Relaxed crystal structures

Y2HfN2 (R-3m), relaxed in PBEsol:
{"group": "R-3m", "cell": {"a": 3.34, "c": 25.226}, "sites": [["Y", "6c", 0, 0, 0.2302], ["Hf", "3a", 0, 0, 0], ["N", "6c", 0, 0, 0.382]]}

Sc2HfN2 (R-3m), relaxed in PBEsol:
{"group": "R-3m", "cell": {"a": 3.193, "c": 23.569}, "sites": [["Sc", "6c", 0, 0, 0.2279], ["Hf", "3a", 0, 0, 0], ["N", "6c", 0, 0, 0.3885]]}

Y2TiN2 (R-3m), relaxed in r2SCAN:
{"group": "R-3m", "cell": {"a": 3.311, "c": 24.854}, "sites": [["Y", "6c", 0, 0, 0.2332], ["Ti", "3a", 0, 0, 0], ["N", "6c", 0, 0, 0.3797]]}
